Relaxed surfaces of Tm3TaPt12 (P4/mmm)

Miller indices refer to the conventional cell with roughly a = 4.1 Å, c = 16.3 Å. A slab's termination, or an adsorbate's site, needn't be the most stable one. Unless it was free, the lattice is the bulk crystal's, which may come from another functional.

A (114) slab with H added as an adsorbate (1 H, 48 Pt, 4 Ta and 12 Tm atoms), relaxed in RPBE with the first 32 atoms held:
65
Lattice="5.7872 0 0 0 20.0626 0 0 0 22.5602" pbc="T T F"
Tm 0 0.044 6.366
Tm 0 9.98 6.386
Tm 2.894 15.055 6.369
Pt 2.894 0.061 6.523
Pt 1.508 7.387 6.517
Pt 4.28 7.387 6.517
Pt 2.894 9.913 6.515
Pt 1.427 12.516 6.525
Pt 4.36 12.516 6.525
Pt 0 15.024 6.495
Pt 1.458 17.6 6.468
Pt 4.33 17.6 6.468
Pt 1.449 2.68 6.567
Pt 4.338 2.68 6.567
Pt 0 4.997 6.562
Ta 2.894 5.067 6.756
Ta 0 3.353 8.729
Pt 0 8.324 8.827
Pt 1.434 10.831 8.836
Pt 4.353 10.831 8.836
Tm 0 13.38 8.838
Pt 2.894 13.403 8.833
Pt 1.456 15.906 8.819
Pt 4.331 15.906 8.819
Tm 2.894 18.401 8.751
Pt 0 18.494 8.8
Pt 1.432 0.971 8.866
Pt 4.355 0.971 8.866
Pt 2.894 3.342 8.916
Pt 1.433 5.74 8.887
Pt 4.354 5.74 8.887
Tm 2.894 8.333 8.854
Pt 0 1.683 11.145
Pt 1.459 4.06 11.192
Pt 4.328 4.06 11.192
Pt 1.439 9.185 11.242
Pt 4.349 9.185 11.242
Pt 0 11.697 11.219
Tm 2.894 11.716 11.227
Pt 1.46 14.265 11.223
Pt 4.327 14.265 11.223
Tm 0 16.762 11.208
Pt 2.894 16.769 11.232
Pt 1.461 19.351 11.17
Pt 4.326 19.351 11.17
Ta 2.894 1.679 11.327
Pt 2.894 6.609 11.284
Tm 0 6.696 11.333
Ta 0 20.015 13.302
Pt 2.894 0.024 13.495
Pt 1.446 2.337 13.494
Pt 4.341 2.337 13.494
Pt 0 4.922 13.53
Pt 1.465 12.587 13.542
Pt 4.322 12.587 13.542
Pt 0 15.179 13.549
Pt 1.387 17.703 13.545
Pt 4.401 17.703 13.545
Pt 1.462 7.478 13.643
Pt 4.325 7.478 13.643
Tm 0 10.068 13.649
Pt 2.894 10.096 13.571
Tm 2.894 4.956 13.686
Tm 2.894 15.113 13.675
H 0 7.692 14.654

A (114) slab with H added as an adsorbate (1 H, 48 Pt, 4 Ta and 12 Tm atoms), relaxed in RPBE with the first 32 atoms held:
65
Lattice="5.7872 0 0 0 20.0626 0 0 0 22.5602" pbc="T T F"
Tm 0 0.044 6.366
Tm 0 9.98 6.386
Tm 2.894 15.055 6.369
Pt 2.894 0.061 6.523
Pt 1.508 7.387 6.517
Pt 4.28 7.387 6.517
Pt 2.894 9.913 6.515
Pt 1.427 12.516 6.525
Pt 4.36 12.516 6.525
Pt 0 15.024 6.495
Pt 1.458 17.6 6.468
Pt 4.33 17.6 6.468
Pt 1.449 2.68 6.567
Pt 4.338 2.68 6.567
Pt 0 4.997 6.562
Ta 2.894 5.067 6.756
Ta 0 3.353 8.729
Pt 0 8.324 8.827
Pt 1.434 10.831 8.836
Pt 4.353 10.831 8.836
Tm 0 13.38 8.838
Pt 2.894 13.403 8.833
Pt 1.456 15.906 8.819
Pt 4.331 15.906 8.819
Tm 2.894 18.401 8.751
Pt 0 18.494 8.8
Pt 1.432 0.971 8.866
Pt 4.355 0.971 8.866
Pt 2.894 3.342 8.916
Pt 1.433 5.74 8.887
Pt 4.354 5.74 8.887
Tm 2.894 8.333 8.854
Pt 0 1.694 11.146
Pt 1.46 4.065 11.194
Pt 4.327 4.065 11.194
Pt 1.44 9.197 11.239
Pt 4.348 9.197 11.239
Pt 0 11.7 11.23
Tm 2.894 11.719 11.245
Pt 1.463 14.266 11.223
Pt 4.324 14.266 11.223
Tm 0 16.765 11.207
Pt 2.894 16.778 11.228
Pt 1.46 19.359 11.172
Pt 4.327 19.359 11.172
Ta 2.894 1.685 11.333
Pt 2.894 6.603 11.26
Tm 0 6.702 11.309
Ta 0 20.034 13.304
Pt 2.894 0.039 13.498
Pt 1.445 2.358 13.494
Pt 4.342 2.358 13.494
Pt 0 4.98 13.536
Pt 0 15.19 13.548
Pt 1.385 17.716 13.545
Pt 4.402 17.716 13.545
Pt 1.436 7.491 13.595
Pt 4.351 7.491 13.595
Pt 2.894 10.025 13.612
Pt 1.435 12.606 13.577
Pt 4.352 12.606 13.577
Tm 2.894 4.991 13.694
Tm 0 10.024 13.668
Tm 2.894 15.142 13.662
H 2.894 11.737 14.386

A (114) slab with H added as an adsorbate (1 H, 48 Pt, 4 Ta and 12 Tm atoms), relaxed in RPBE with the first 32 atoms held:
65
Lattice="5.7872 0 0 0 20.0626 0 0 0 22.5602" pbc="T T F"
Tm 0 0.044 6.366
Tm 0 9.98 6.386
Tm 2.894 15.055 6.369
Pt 2.894 0.061 6.523
Pt 1.508 7.387 6.517
Pt 4.28 7.387 6.517
Pt 2.894 9.913 6.515
Pt 1.427 12.516 6.525
Pt 4.36 12.516 6.525
Pt 0 15.024 6.495
Pt 1.458 17.6 6.468
Pt 4.33 17.6 6.468
Pt 1.449 2.68 6.567
Pt 4.338 2.68 6.567
Pt 0 4.997 6.562
Ta 2.894 5.067 6.756
Ta 0 3.353 8.729
Pt 0 8.324 8.827
Pt 1.434 10.831 8.836
Pt 4.353 10.831 8.836
Tm 0 13.38 8.838
Pt 2.894 13.403 8.833
Pt 1.456 15.906 8.819
Pt 4.331 15.906 8.819
Tm 2.894 18.401 8.751
Pt 0 18.494 8.8
Pt 1.432 0.971 8.866
Pt 4.355 0.971 8.866
Pt 2.894 3.342 8.916
Pt 1.433 5.74 8.887
Pt 4.354 5.74 8.887
Tm 2.894 8.333 8.854
Pt 5.787 1.692 11.147
Pt 1.458 4.064 11.194
Pt 4.326 4.066 11.194
Pt 1.443 9.194 11.238
Pt 0.011 11.702 11.222
Tm 2.898 11.718 11.244
Pt 1.475 14.259 11.235
Pt 4.334 14.267 11.222
Tm 0.006 16.761 11.207
Pt 2.897 16.774 11.231
Pt 1.463 19.359 11.172
Pt 4.329 19.356 11.171
Ta 2.894 1.684 11.333
Pt 2.888 6.608 11.261
Tm 5.782 6.706 11.311
Pt 4.346 9.206 11.25
Ta 0.002 20.031 13.303
Pt 2.9 0.036 13.498
Pt 1.447 2.356 13.494
Pt 4.342 2.358 13.494
Pt 5.777 4.981 13.538
Pt 4.359 12.605 13.528
Pt 0.024 15.19 13.546
Pt 1.394 17.714 13.544
Pt 4.408 17.711 13.545
Pt 1.428 7.486 13.598
Pt 4.346 7.497 13.597
Pt 2.913 10.047 13.614
Pt 1.481 12.606 13.58
Tm 2.888 4.993 13.692
Tm 5.786 10.035 13.656
Tm 2.916 15.129 13.673
H 2.046 11.255 14.616

A (114) slab with OH added as an adsorbate (1 H, 1 O, 48 Pt, 4 Ta and 12 Tm atoms), relaxed in RPBE with the first 32 atoms held:
66
Lattice="5.7872 0 0 0 20.0626 0 0 0 22.5602" pbc="T T F"
Tm 0 0.044 6.366
Tm 0 9.98 6.386
Tm 2.894 15.055 6.369
Pt 2.894 0.061 6.523
Pt 1.508 7.387 6.517
Pt 4.28 7.387 6.517
Pt 2.894 9.913 6.515
Pt 1.427 12.516 6.525
Pt 4.36 12.516 6.525
Pt 0 15.024 6.495
Pt 1.458 17.6 6.468
Pt 4.33 17.6 6.468
Pt 1.449 2.68 6.567
Pt 4.338 2.68 6.567
Pt 0 4.997 6.562
Ta 2.894 5.067 6.756
Ta 0 3.353 8.729
Pt 0 8.324 8.827
Pt 1.434 10.831 8.836
Pt 4.353 10.831 8.836
Tm 0 13.38 8.838
Pt 2.894 13.403 8.833
Pt 1.456 15.906 8.819
Pt 4.331 15.906 8.819
Tm 2.894 18.401 8.751
Pt 0 18.494 8.8
Pt 1.432 0.971 8.866
Pt 4.355 0.971 8.866
Pt 2.894 3.342 8.916
Pt 1.433 5.74 8.887
Pt 4.354 5.74 8.887
Tm 2.894 8.333 8.854
Pt 0.004 1.692 11.132
Pt 1.453 4.074 11.181
Pt 4.33 4.07 11.183
Pt 1.434 9.193 11.242
Pt 4.349 9.193 11.243
Tm 2.891 11.709 11.226
Pt 5.785 11.695 11.228
Pt 1.461 14.253 11.22
Pt 4.319 14.255 11.22
Pt 2.888 16.775 11.215
Tm 5.781 16.757 11.178
Pt 1.446 19.354 11.17
Pt 4.356 19.374 11.217
Ta 2.883 1.659 11.276
Pt 2.891 6.615 11.258
Tm 5.785 6.701 11.31
Pt 1.458 2.378 13.447
Pt 4.308 2.369 13.441
Pt 2.857 0.034 13.462
Pt 5.784 4.98 13.528
Pt 1.461 12.566 13.542
Pt 4.318 12.566 13.542
Pt 5.781 15.155 13.524
Pt 1.389 17.664 13.498
Pt 4.373 17.667 13.499
Pt 1.432 7.498 13.598
Pt 4.349 7.498 13.597
Pt 2.89 10.063 13.573
Ta 0.002 20.041 13.636
Tm 2.892 5 13.687
Tm 5.784 10.037 13.693
Tm 2.888 15.088 13.674
O 5.72 0.018 15.542
H 4.907 20.041 16.071

A (114) slab with H added as an adsorbate (1 H, 48 Pt, 4 Ta and 12 Tm atoms), relaxed in r2SCAN with the first 32 atoms held:
65
Lattice="5.7057 0 0 0 19.7621 0 0 0 22.441" pbc="T T F"
Tm 0 0.023 6.354
Tm 0 9.825 6.37
Tm 2.853 14.815 6.359
Pt 2.853 0.035 6.52
Pt 0 4.917 6.548
Pt 1.484 7.282 6.51
Pt 4.222 7.282 6.51
Pt 2.853 9.756 6.511
Pt 1.404 12.32 6.517
Pt 4.301 12.32 6.517
Pt 0 14.789 6.487
Pt 1.44 17.32 6.467
Pt 4.265 17.32 6.467
Pt 1.426 2.619 6.556
Pt 4.279 2.619 6.556
Ta 2.853 4.982 6.723
Ta 0 3.292 8.687
Tm 2.853 18.109 8.716
Pt 1.412 0.935 8.821
Pt 4.293 0.935 8.821
Pt 1.414 5.652 8.841
Pt 4.292 5.652 8.841
Pt 0 8.192 8.785
Tm 2.853 8.2 8.811
Pt 1.416 10.661 8.795
Pt 4.29 10.661 8.795
Tm 0 13.169 8.792
Pt 2.853 13.185 8.794
Pt 1.434 15.654 8.78
Pt 4.271 15.654 8.78
Pt 0 18.196 8.762
Pt 2.853 3.279 8.868
Pt 0 1.643 11.073
Pt 1.439 3.993 11.118
Pt 4.267 3.993 11.118
Pt 0 11.51 11.138
Tm 2.853 11.525 11.15
Pt 1.438 14.031 11.144
Pt 4.268 14.031 11.144
Tm 0 16.489 11.131
Pt 1.439 19.035 11.098
Pt 4.266 19.035 11.098
Ta 2.853 1.635 11.248
Pt 2.853 6.501 11.206
Tm 0 6.586 11.245
Pt 1.419 9.034 11.163
Pt 4.286 9.034 11.163
Pt 2.853 16.497 11.155
Ta 0 19.697 13.217
Pt 2.853 0.003 13.39
Pt 1.427 2.295 13.386
Pt 4.279 2.295 13.386
Pt 0 4.845 13.411
Pt 1.446 12.378 13.428
Pt 4.26 12.378 13.428
Pt 0 14.929 13.432
Pt 1.37 17.404 13.431
Pt 4.336 17.404 13.431
Pt 1.439 7.349 13.518
Pt 4.267 7.349 13.518
Tm 0 9.905 13.538
Pt 2.853 9.929 13.454
Tm 2.853 4.87 13.584
Tm 2.853 14.864 13.571
H 0 7.6 14.533

A (114) slab with H added as an adsorbate (1 H, 48 Pt, 4 Ta and 12 Tm atoms), relaxed in r2SCAN with the first 32 atoms held:
65
Lattice="5.7057 0 0 0 19.7621 0 0 0 22.441" pbc="T T F"
Tm 0 0.023 6.354
Tm 0 9.825 6.37
Tm 2.853 14.815 6.359
Pt 2.853 0.035 6.52
Pt 0 4.917 6.548
Pt 1.484 7.282 6.51
Pt 4.222 7.282 6.51
Pt 2.853 9.756 6.511
Pt 1.404 12.32 6.517
Pt 4.301 12.32 6.517
Pt 0 14.789 6.487
Pt 1.44 17.32 6.467
Pt 4.265 17.32 6.467
Pt 1.426 2.619 6.556
Pt 4.279 2.619 6.556
Ta 2.853 4.982 6.723
Ta 0 3.292 8.687
Tm 2.853 18.109 8.716
Pt 1.412 0.935 8.821
Pt 4.293 0.935 8.821
Pt 1.414 5.652 8.841
Pt 4.292 5.652 8.841
Pt 0 8.192 8.785
Tm 2.853 8.2 8.811
Pt 1.416 10.661 8.795
Pt 4.29 10.661 8.795
Tm 0 13.169 8.792
Pt 2.853 13.185 8.794
Pt 1.434 15.654 8.78
Pt 4.271 15.654 8.78
Pt 0 18.196 8.762
Pt 2.853 3.279 8.868
Pt 0 1.652 11.073
Pt 1.439 3.997 11.12
Pt 4.267 3.997 11.12
Pt 1.44 14.029 11.146
Pt 4.265 14.029 11.146
Tm 0 16.491 11.13
Pt 1.439 19.042 11.099
Pt 4.267 19.042 11.099
Pt 2.853 6.497 11.179
Tm 0 6.591 11.224
Pt 1.421 9.045 11.16
Pt 4.285 9.045 11.16
Pt 0 11.514 11.15
Tm 2.853 11.526 11.171
Pt 2.853 16.502 11.152
Ta 2.853 1.641 11.255
Ta 0 19.714 13.217
Pt 2.853 0.015 13.393
Pt 1.427 2.315 13.385
Pt 4.279 2.315 13.385
Pt 0 4.899 13.42
Pt 0 14.942 13.43
Pt 1.369 17.416 13.431
Pt 4.336 17.416 13.431
Pt 1.412 7.361 13.476
Pt 4.294 7.361 13.476
Pt 2.853 9.862 13.497
Pt 1.42 12.388 13.465
Pt 4.286 12.388 13.465
Tm 2.853 4.906 13.588
Tm 0 9.857 13.557
Tm 2.853 14.886 13.555
H 2.853 11.567 14.316

A (114) slab with H added as an adsorbate (1 H, 48 Pt, 4 Ta and 12 Tm atoms), relaxed in r2SCAN with the first 32 atoms held:
65
Lattice="5.7057 0 0 0 19.7621 0 0 0 22.441" pbc="T T F"
Tm 0 0.023 6.354
Tm 0 9.825 6.37
Tm 2.853 14.815 6.359
Pt 2.853 0.035 6.52
Pt 0 4.917 6.548
Pt 1.484 7.282 6.51
Pt 4.222 7.282 6.51
Pt 2.853 9.756 6.511
Pt 1.404 12.32 6.517
Pt 4.301 12.32 6.517
Pt 0 14.789 6.487
Pt 1.44 17.32 6.467
Pt 4.265 17.32 6.467
Pt 1.426 2.619 6.556
Pt 4.279 2.619 6.556
Ta 2.853 4.982 6.723
Ta 0 3.292 8.687
Tm 2.853 18.109 8.716
Pt 1.412 0.935 8.821
Pt 4.293 0.935 8.821
Pt 1.414 5.652 8.841
Pt 4.292 5.652 8.841
Pt 0 8.192 8.785
Tm 2.853 8.2 8.811
Pt 1.416 10.661 8.795
Pt 4.29 10.661 8.795
Tm 0 13.169 8.792
Pt 2.853 13.185 8.794
Pt 1.434 15.654 8.78
Pt 4.271 15.654 8.78
Pt 0 18.196 8.762
Pt 2.853 3.279 8.868
Pt 0 1.653 11.073
Pt 1.44 4 11.12
Pt 4.268 3.998 11.12
Pt 5.694 11.516 11.142
Pt 1.43 14.034 11.143
Tm 5.7 16.49 11.129
Pt 1.436 19.042 11.098
Pt 4.264 19.044 11.099
Pt 2.858 6.502 11.18
Tm 0.005 6.594 11.225
Pt 4.282 9.042 11.157
Pt 1.421 9.054 11.168
Tm 2.848 11.527 11.165
Pt 4.251 14.026 11.156
Pt 2.85 16.503 11.154
Ta 2.852 1.643 11.255
Ta 5.703 19.715 13.217
Pt 2.846 0.016 13.392
Pt 1.426 2.318 13.385
Pt 4.278 2.315 13.385
Pt 0.01 4.902 13.421
Pt 1.413 12.392 13.412
Pt 5.683 14.943 13.428
Pt 1.362 17.414 13.43
Pt 4.329 17.418 13.429
Pt 1.418 7.369 13.477
Pt 4.301 7.358 13.478
Tm 0 9.867 13.546
Pt 2.831 9.883 13.492
Pt 4.247 12.402 13.461
Tm 2.858 4.909 13.588
Tm 2.83 14.881 13.569
H 3.71 11.063 14.502

A (114) slab with S added as an adsorbate (48 Pt, 1 S, 4 Ta and 12 Tm atoms), relaxed in r2SCAN with the first 32 atoms held:
65
Lattice="5.7057 0 0 0 19.7621 0 0 0 22.441" pbc="T T F"
Tm 0 0.023 6.354
Tm 0 9.825 6.37
Tm 2.853 14.815 6.359
Pt 2.853 0.035 6.52
Pt 0 4.917 6.548
Pt 1.484 7.282 6.51
Pt 4.222 7.282 6.51
Pt 2.853 9.756 6.511
Pt 1.404 12.32 6.517
Pt 4.301 12.32 6.517
Pt 0 14.789 6.487
Pt 1.44 17.32 6.467
Pt 4.265 17.32 6.467
Pt 1.426 2.619 6.556
Pt 4.279 2.619 6.556
Ta 2.853 4.982 6.723
Ta 0 3.292 8.687
Tm 2.853 18.109 8.716
Pt 1.412 0.935 8.821
Pt 4.293 0.935 8.821
Pt 1.414 5.652 8.841
Pt 4.292 5.652 8.841
Pt 0 8.192 8.785
Tm 2.853 8.2 8.811
Pt 1.416 10.661 8.795
Pt 4.29 10.661 8.795
Tm 0 13.169 8.792
Pt 2.853 13.185 8.794
Pt 1.434 15.654 8.78
Pt 4.271 15.654 8.78
Pt 0 18.196 8.762
Pt 2.853 3.279 8.868
Pt 0 1.676 11.03
Pt 1.444 4.009 11.12
Pt 4.261 4.009 11.12
Pt 0 11.492 11.143
Tm 2.853 11.511 11.143
Pt 1.44 14.014 11.135
Pt 4.265 14.014 11.135
Tm 0 16.476 11.119
Pt 1.417 19.046 11.119
Pt 4.288 19.046 11.119
Ta 2.853 1.631 11.233
Pt 2.853 6.506 11.178
Tm 0 6.583 11.225
Pt 1.417 9.032 11.161
Pt 4.289 9.032 11.161
Pt 2.853 16.485 11.193
Ta 0 0.011 13.313
Pt 2.853 0.047 13.369
Pt 1.422 2.333 13.371
Pt 4.284 2.333 13.371
Pt 0 4.898 13.423
Pt 1.446 12.324 13.424
Pt 4.259 12.324 13.424
Pt 0 14.826 13.396
Pt 1.459 17.346 13.429
Pt 4.246 17.346 13.429
Pt 1.411 7.359 13.478
Pt 4.294 7.359 13.478
Pt 2.853 9.88 13.451
Tm 2.853 4.92 13.593
Tm 0 9.849 13.59
Tm 2.853 14.799 13.572
S 0 18.16 15.082

A (114) slab with S added as an adsorbate (48 Pt, 1 S, 4 Ta and 12 Tm atoms), relaxed in r2SCAN with the first 32 atoms held:
65
Lattice="5.7057 0 0 0 19.7621 0 0 0 22.441" pbc="T T F"
Tm 0 0.023 6.354
Tm 0 9.825 6.37
Tm 2.853 14.815 6.359
Pt 2.853 0.035 6.52
Pt 0 4.917 6.548
Pt 1.484 7.282 6.51
Pt 4.222 7.282 6.51
Pt 2.853 9.756 6.511
Pt 1.404 12.32 6.517
Pt 4.301 12.32 6.517
Pt 0 14.789 6.487
Pt 1.44 17.32 6.467
Pt 4.265 17.32 6.467
Pt 1.426 2.619 6.556
Pt 4.279 2.619 6.556
Ta 2.853 4.982 6.723
Ta 0 3.292 8.687
Tm 2.853 18.109 8.716
Pt 1.412 0.935 8.821
Pt 4.293 0.935 8.821
Pt 1.414 5.652 8.841
Pt 4.292 5.652 8.841
Pt 0 8.192 8.785
Tm 2.853 8.2 8.811
Pt 1.416 10.661 8.795
Pt 4.29 10.661 8.795
Tm 0 13.169 8.792
Pt 2.853 13.185 8.794
Pt 1.434 15.654 8.78
Pt 4.271 15.654 8.78
Pt 0 18.196 8.762
Pt 2.853 3.279 8.868
Pt 0 1.652 11.07
Pt 1.439 3.994 11.117
Pt 4.266 3.994 11.117
Tm 0.001 16.492 11.127
Pt 2.854 16.505 11.139
Pt 1.438 19.044 11.096
Pt 4.268 19.044 11.096
Ta 2.853 1.638 11.25
Pt 2.852 6.493 11.179
Tm 5.705 6.583 11.216
Pt 1.423 9.052 11.172
Pt 4.282 9.052 11.171
Pt 0.001 11.527 11.182
Tm 2.853 11.528 11.179
Pt 1.443 14.018 11.164
Pt 4.264 14.018 11.164
Ta 0 19.729 13.214
Pt 2.853 0.021 13.389
Pt 1.424 2.316 13.384
Pt 4.281 2.316 13.384
Pt 5.705 4.88 13.414
Pt 1.366 17.436 13.43
Pt 4.341 17.436 13.43
Pt 1.402 7.308 13.487
Pt 4.301 7.309 13.487
Pt 2.849 9.703 13.539
Tm 5.703 9.823 13.527
Pt 1.372 12.469 13.531
Pt 4.338 12.471 13.529
Pt 0.002 14.988 13.451
Tm 2.854 14.958 13.541
Tm 2.852 4.878 13.593
S 2.857 11.479 14.967

A (114) slab (48 Pt, 4 Ta and 12 Tm atoms), relaxed in HSE06+D4 with the first 32 atoms held:
64
Lattice="5.7057 0 0 0 19.7621 0 0 0 22.441" pbc="T T F"
Tm 0 0.023 6.354
Tm 0 9.825 6.37
Tm 2.853 14.815 6.359
Pt 2.853 0.035 6.52
Pt 0 4.917 6.548
Pt 1.484 7.282 6.51
Pt 4.222 7.282 6.51
Pt 2.853 9.756 6.511
Pt 1.404 12.32 6.517
Pt 4.301 12.32 6.517
Pt 0 14.789 6.487
Pt 1.44 17.32 6.467
Pt 4.265 17.32 6.467
Pt 1.426 2.619 6.556
Pt 4.279 2.619 6.556
Ta 2.853 4.982 6.723
Ta 0 3.292 8.687
Tm 2.853 18.109 8.716
Pt 1.412 0.935 8.821
Pt 4.293 0.935 8.821
Pt 1.414 5.652 8.841
Pt 4.292 5.652 8.841
Pt 0 8.192 8.785
Tm 2.853 8.2 8.811
Pt 1.416 10.661 8.795
Pt 4.29 10.661 8.795
Tm 0 13.169 8.792
Pt 2.853 13.185 8.794
Pt 1.434 15.654 8.78
Pt 4.271 15.654 8.78
Pt 0 18.196 8.762
Pt 2.853 3.279 8.868
Pt 0 1.653 11.039
Pt 1.439 3.993 11.081
Pt 4.267 3.993 11.081
Pt 2.853 6.497 11.139
Pt 1.417 9.045 11.112
Pt 4.289 9.045 11.112
Pt 0 11.514 11.106
Tm 2.853 11.531 11.1
Pt 1.439 14.045 11.097
Pt 4.266 14.045 11.097
Tm 0 16.501 11.08
Pt 2.853 16.512 11.113
Pt 1.435 19.047 11.058
Pt 4.27 19.047 11.058
Ta 2.853 1.638 11.195
Tm 0 6.585 11.172
Ta 0 19.719 13.149
Pt 2.853 0.023 13.32
Pt 1.433 2.313 13.313
Pt 4.273 2.313 13.313
Pt 0 4.899 13.341
Pt 1.441 12.386 13.345
Pt 4.265 12.386 13.345
Pt 1.416 7.38 13.393
Pt 4.29 7.38 13.393
Pt 2.853 9.9 13.37
Pt 0 14.946 13.353
Pt 1.364 17.427 13.354
Pt 4.342 17.427 13.354
Tm 2.853 4.915 13.524
Tm 0 9.883 13.506
Tm 2.853 14.878 13.492

A (114) slab with H added as an adsorbate (1 H, 48 Pt, 4 Ta and 12 Tm atoms), relaxed in HSE06+D4 with the first 32 atoms held:
65
Lattice="5.7057 0 0 0 19.7621 0 0 0 22.441" pbc="T T F"
Tm 0 0.023 6.354
Tm 0 9.825 6.37
Tm 2.853 14.815 6.359
Pt 2.853 0.035 6.52
Pt 0 4.917 6.548
Pt 1.484 7.282 6.51
Pt 4.222 7.282 6.51
Pt 2.853 9.756 6.511
Pt 1.404 12.32 6.517
Pt 4.301 12.32 6.517
Pt 0 14.789 6.487
Pt 1.44 17.32 6.467
Pt 4.265 17.32 6.467
Pt 1.426 2.619 6.556
Pt 4.279 2.619 6.556
Ta 2.853 4.982 6.723
Ta 0 3.292 8.687
Tm 2.853 18.109 8.716
Pt 1.412 0.935 8.821
Pt 4.293 0.935 8.821
Pt 1.414 5.652 8.841
Pt 4.292 5.652 8.841
Pt 0 8.192 8.785
Tm 2.853 8.2 8.811
Pt 1.416 10.661 8.795
Pt 4.29 10.661 8.795
Tm 0 13.169 8.792
Pt 2.853 13.185 8.794
Pt 1.434 15.654 8.78
Pt 4.271 15.654 8.78
Pt 0 18.196 8.762
Pt 2.853 3.279 8.868
Pt 0 1.644 11.038
Pt 1.437 3.989 11.079
Pt 4.269 3.989 11.079
Pt 1.418 9.032 11.113
Pt 4.287 9.032 11.113
Pt 0 11.511 11.101
Tm 2.853 11.526 11.101
Pt 1.44 14.043 11.098
Pt 4.266 14.043 11.098
Tm 0 16.497 11.079
Pt 2.853 16.507 11.11
Pt 1.435 19.04 11.058
Pt 4.271 19.04 11.058
Ta 2.853 1.636 11.185
Pt 2.853 6.494 11.165
Tm 0 6.577 11.183
Ta 0 19.705 13.147
Pt 2.853 0.013 13.314
Pt 1.432 2.296 13.313
Pt 4.274 2.296 13.313
Pt 0 4.847 13.339
Pt 1.442 12.391 13.349
Pt 4.264 12.391 13.349
Pt 1.429 7.348 13.425
Pt 4.277 7.348 13.425
Pt 2.853 9.92 13.374
Pt 0 14.942 13.355
Pt 1.363 17.419 13.353
Pt 4.343 17.419 13.353
Tm 2.853 4.877 13.526
Tm 0 9.903 13.468
Tm 2.853 14.881 13.495
H 0 7.578 14.447

A (114) slab with S added as an adsorbate (48 Pt, 1 S, 4 Ta and 12 Tm atoms), relaxed in HSE06+D4 with the first 32 atoms held:
65
Lattice="5.7057 0 0 0 19.7621 0 0 0 22.441" pbc="T T F"
Tm 0 0.023 6.354
Tm 0 9.825 6.37
Tm 2.853 14.815 6.359
Pt 2.853 0.035 6.52
Pt 0 4.917 6.548
Pt 1.484 7.282 6.51
Pt 4.222 7.282 6.51
Pt 2.853 9.756 6.511
Pt 1.404 12.32 6.517
Pt 4.301 12.32 6.517
Pt 0 14.789 6.487
Pt 1.44 17.32 6.467
Pt 4.265 17.32 6.467
Pt 1.426 2.619 6.556
Pt 4.279 2.619 6.556
Ta 2.853 4.982 6.723
Ta 0 3.292 8.687
Tm 2.853 18.109 8.716
Pt 1.412 0.935 8.821
Pt 4.293 0.935 8.821
Pt 1.414 5.652 8.841
Pt 4.292 5.652 8.841
Pt 0 8.192 8.785
Tm 2.853 8.2 8.811
Pt 1.416 10.661 8.795
Pt 4.29 10.661 8.795
Tm 0 13.169 8.792
Pt 2.853 13.185 8.794
Pt 1.434 15.654 8.78
Pt 4.271 15.654 8.78
Pt 0 18.196 8.762
Pt 2.853 3.279 8.868
Pt 0 1.675 11
Pt 1.443 4.001 11.083
Pt 4.262 4.001 11.083
Pt 2.853 6.499 11.137
Pt 1.416 9.033 11.112
Pt 4.29 9.033 11.112
Pt 0 11.493 11.101
Tm 2.853 11.514 11.093
Pt 1.442 14.022 11.091
Pt 4.263 14.022 11.091
Tm 0 16.476 11.067
Pt 2.853 16.488 11.144
Pt 1.414 19.047 11.072
Pt 4.291 19.047 11.072
Ta 2.853 1.623 11.181
Tm 0 6.576 11.166
Ta 0 0.013 13.235
Pt 2.853 0.042 13.305
Pt 1.428 2.325 13.304
Pt 4.278 2.325 13.304
Pt 0 4.894 13.339
Pt 1.442 12.338 13.344
Pt 4.263 12.338 13.344
Pt 0 14.843 13.325
Pt 1.45 17.355 13.343
Pt 4.255 17.355 13.343
Pt 1.412 7.362 13.392
Pt 4.294 7.362 13.392
Pt 2.853 9.877 13.367
Tm 2.853 4.92 13.531
Tm 0 9.855 13.518
Tm 2.853 14.816 13.501
S 0 18.173 14.986
